Relaxed crystal structures

LaLu(BO3)2 (P-1), relaxed in r2SCAN:
{"group": "P-1", "cell": {"a": 6.388, "b": 7.728, "c": 9.903, "alpha": 89.31, "beta": 88.87, "gamma": 69.82}, "sites": [["La", "2i", 0.2225, 0.1594, 0.3865], ["La", "2i", 0.2329, 0.1809, 0.844], ["Lu", "2i", 0.2723, 0.6705, 0.8971], ["Lu", "2i", 0.3159, 0.6164, 0.3515], ["B", "2i", 0.2172, 0.9013, 0.618], ["B", "2i", 0.2303, 0.4252, 0.6188], ["B", "2i", 0.2635, 0.8667, 0.1249], ["B", "2i", 0.2666, 0.3554, 0.1085], ["O", "2i", 0.0362, 0.3914, 0.6326], ["O", "2i", 0.0745, 0.3201, 0.1008], ["O", "2i", 0.1175, 0.8893, 0.7399], ["O", "2i", 0.1616, 0.8239, 0.5058], ["O", "2i", 0.1708, 0.7288, 0.138], ["O", "2i", 0.2743, 0.9372, 0.9994], ["O", "2i", 0.3275, 0.4676, 0.7302], ["O", "2i", 0.3498, 0.0079, 0.6078], ["O", "2i", 0.3608, 0.3902, 0.503], ["O", "2i", 0.3671, 0.8992, 0.2362], ["O", "2i", 0.3715, 0.3857, 0.9916], ["O", "2i", 0.3821, 0.3443, 0.227]]}

LaY(BO3)2 (P21/c), relaxed in r2SCAN:
{"group": "P2_1/c", "cell": {"a": 10.191, "b": 5.766, "c": 9.596, "beta": 123.92}, "sites": [["La", "4e", 0.0865, 0.754, 0.424], ["Y", "4e", 0.5874, 0.7638, 0.3956], ["B", "4e", 0.2613, 0.9295, 0.7834], ["B", "4e", 0.7445, 0.9191, 0.7481], ["O", "4e", 0.3368, 0.934, 0.9527], ["O", "4e", 0.8427, 0.8884, 0.9186], ["O", "4e", 0.0985, 0.9089, 0.6835], ["O", "4e", 0.5852, 0.9303, 0.6769], ["O", "4e", 0.3409, 0.9245, 0.705], ["O", "4e", 0.8054, 0.9158, 0.6516]]}

La2Lu(BO3)3 (P21/c), relaxed in r2SCAN:
{"group": "P2_1/c", "cell": {"a": 15.297, "b": 5.794, "c": 9.72, "beta": 124.26}, "sites": [["Lu", "4e", 0.0599, 0.7595, 0.3786], ["La", "4e", 0.3853, 0.7582, 0.4066], ["La", "4e", 0.7297, 0.7506, 0.4397], ["B", "4e", 0.1559, 0.9278, 0.7308], ["B", "4e", 0.5013, 0.9159, 0.7606], ["B", "4e", 0.8443, 0.9341, 0.798], ["O", "4e", 0.2263, 0.8862, 0.899], ["O", "4e", 0.0522, 0.9516, 0.6757], ["O", "4e", 0.1906, 0.9236, 0.6277], ["O", "4e", 0.5596, 0.9027, 0.9304], ["O", "4e", 0.3926, 0.9126, 0.67], ["O", "4e", 0.551, 0.91, 0.679], ["O", "4e", 0.8891, 0.9496, 0.9641], ["O", "4e", 0.736, 0.902, 0.6937], ["O", "4e", 0.9, 0.9331, 0.7251]]}

BaLa2Th(BO3)4 (P-1), relaxed in r2SCAN:
{"group": "P-1", "cell": {"a": 10.271, "b": 5.963, "c": 9.787, "alpha": 89.42, "beta": 121.33, "gamma": 90.22}, "sites": [["La", "2i", 0.0852, 0.7538, 0.4144], ["La", "2i", 0.0787, 0.7445, 0.9158], ["Ba", "2i", 0.5833, 0.7572, 0.4193], ["Th", "2i", 0.5893, 0.7357, 0.9149], ["B", "2i", 0.2593, 0.914, 0.7669], ["B", "2i", 0.2473, 0.583, 0.2536], ["B", "2i", 0.7638, 0.9135, 0.7754], ["B", "2i", 0.7538, 0.5725, 0.2513], ["O", "2i", 0.3396, 0.9283, 0.9326], ["O", "2i", 0.3226, 0.6203, 0.4125], ["O", "2i", 0.845, 0.8991, 0.94], ["O", "2i", 0.8377, 0.5805, 0.4132], ["O", "2i", 0.1031, 0.9183, 0.6805], ["O", "2i", 0.0903, 0.582, 0.1684], ["O", "2i", 0.6088, 0.8921, 0.7013], ["O", "2i", 0.5953, 0.5698, 0.1601], ["O", "2i", 0.3394, 0.8762, 0.6931], ["O", "2i", 0.3189, 0.5653, 0.1662], ["O", "2i", 0.8396, 0.926, 0.6946], ["O", "2i", 0.8242, 0.5889, 0.164]]}

BaLa2Th(BO3)4 (P-1), relaxed in r2SCAN:
{"group": "P-1", "cell": {"a": 6.627, "b": 8.133, "c": 10.349, "alpha": 89.55, "beta": 88.69, "gamma": 72.24}, "sites": [["Ba", "2i", 0.2147, 0.1621, 0.3833], ["La", "2i", 0.2588, 0.1559, 0.8444], ["La", "2i", 0.2564, 0.665, 0.895], ["Th", "2i", 0.3137, 0.6375, 0.3527], ["B", "2i", 0.2366, 0.9189, 0.6252], ["B", "2i", 0.2197, 0.4104, 0.6205], ["B", "2i", 0.2483, 0.8704, 0.1212], ["B", "2i", 0.2778, 0.3594, 0.1145], ["O", "2i", 0.0338, 0.3726, 0.6218], ["O", "2i", 0.0984, 0.3152, 0.1252], ["O", "2i", 0.1375, 0.8946, 0.7386], ["O", "2i", 0.2048, 0.8399, 0.5115], ["O", "2i", 0.1357, 0.7501, 0.1334], ["O", "2i", 0.2707, 0.9408, 0.0042], ["O", "2i", 0.3154, 0.4255, 0.735], ["O", "2i", 0.3555, 0.029, 0.6259], ["O", "2i", 0.341, 0.4173, 0.5113], ["O", "2i", 0.3585, 0.8872, 0.2279], ["O", "2i", 0.3706, 0.3709, 0.9955], ["O", "2i", 0.3844, 0.3851, 0.2245]]}

BaLa2Hf(BO3)4 (P-1), relaxed in r2SCAN:
{"group": "P-1", "cell": {"a": 6.57, "b": 8.255, "c": 10.107, "alpha": 91.23, "beta": 87, "gamma": 73.48}, "sites": [["Ba", "2i", 0.2378, 0.1509, 0.3886], ["La", "2i", 0.2478, 0.1531, 0.8442], ["La", "2i", 0.2882, 0.6444, 0.88], ["Hf", "2i", 0.2411, 0.6249, 0.3365], ["B", "2i", 0.2322, 0.8668, 0.5951], ["B", "2i", 0.2582, 0.4179, 0.6158], ["B", "2i", 0.2606, 0.8922, 0.1083], ["B", "2i", 0.252, 0.3614, 0.0902], ["O", "2i", 0.0871, 0.3682, 0.6693], ["O", "2i", 0.0761, 0.3142, 0.0689], ["O", "2i", 0.1569, 0.7849, 0.6931], ["O", "2i", 0.1966, 0.8279, 0.4633], ["O", "2i", 0.1644, 0.7776, 0.1692], ["O", "2i", 0.2332, 0.9193, -0.0242], ["O", "2i", 0.4289, 0.4027, 0.6941], ["O", "2i", 0.3265, -0.0099, 0.6219], ["O", "2i", 0.2663, 0.463, 0.4875], ["O", "2i", 0.3836, 0.9652, 0.1776], ["O", "2i", 0.3877, 0.3638, 0.9811], ["O", "2i", 0.3136, 0.4029, 0.2128]]}

La3Sc(BO3)4 (P-1), relaxed in r2SCAN:
{"group": "P-1", "cell": {"a": 6.527, "b": 7.943, "c": 10.104, "alpha": 90.74, "beta": 86.11, "gamma": 71.81}, "sites": [["La", "2i", 0.2411, 0.1476, 0.392], ["La", "2i", 0.2411, 0.1758, 0.8418], ["La", "2i", 0.2919, 0.6576, 0.8802], ["Sc", "2i", 0.2494, 0.6191, 0.3365], ["B", "2i", 0.2233, 0.873, 0.5897], ["B", "2i", 0.2632, 0.4087, 0.6116], ["B", "2i", 0.2567, 0.8973, 0.1148], ["B", "2i", 0.248, 0.3577, 0.0969], ["O", "2i", 0.0843, 0.3592, 0.6539], ["O", "2i", 0.0663, 0.3213, 0.0714], ["O", "2i", 0.1177, 0.8132, 0.6909], ["O", "2i", 0.1845, 0.8427, 0.4597], ["O", "2i", 0.1658, 0.7693, 0.1596], ["O", "2i", 0.2471, 0.9395, -0.017], ["O", "2i", 0.4105, 0.4089, 0.7032], ["O", "2i", 0.3518, -0.0224, 0.6135], ["O", "2i", 0.2997, 0.4302, 0.4798], ["O", "2i", 0.3683, 0.9689, 0.1971], ["O", "2i", 0.3814, 0.3708, 0.9871], ["O", "2i", 0.3162, 0.3743, 0.2213]]}

CaLa2Th(BO3)4 (P-1), relaxed in r2SCAN:
{"group": "P-1", "cell": {"a": 10.185, "b": 5.777, "c": 9.644, "alpha": 89.24, "beta": 122.05, "gamma": 90.32}, "sites": [["La", "2i", 0.09, 0.7535, 0.4198], ["La", "2i", 0.0795, 0.7421, 0.9159], ["Ca", "2i", 0.5796, 0.7618, 0.426], ["Th", "2i", 0.581, 0.7411, 0.9039], ["B", "2i", 0.2584, 0.9225, 0.7651], ["B", "2i", 0.2604, 0.5776, 0.2689], ["B", "2i", 0.753, 0.9176, 0.7591], ["B", "2i", 0.7529, 0.5843, 0.2522], ["O", "2i", 0.343, 0.9179, 0.9341], ["O", "2i", 0.3373, 0.5926, 0.433], ["O", "2i", 0.8363, 0.8989, 0.9279], ["O", "2i", 0.8402, 0.5964, 0.4168], ["O", "2i", 0.1007, 0.9111, 0.6802], ["O", "2i", 0.0998, 0.5891, 0.1762], ["O", "2i", 0.595, 0.9153, 0.6806], ["O", "2i", 0.5933, 0.5766, 0.1636], ["O", "2i", 0.3369, 0.9123, 0.6858], ["O", "2i", 0.3351, 0.5713, 0.1836], ["O", "2i", 0.8275, 0.912, 0.6765], ["O", "2i", 0.8209, 0.5975, 0.1603]]}
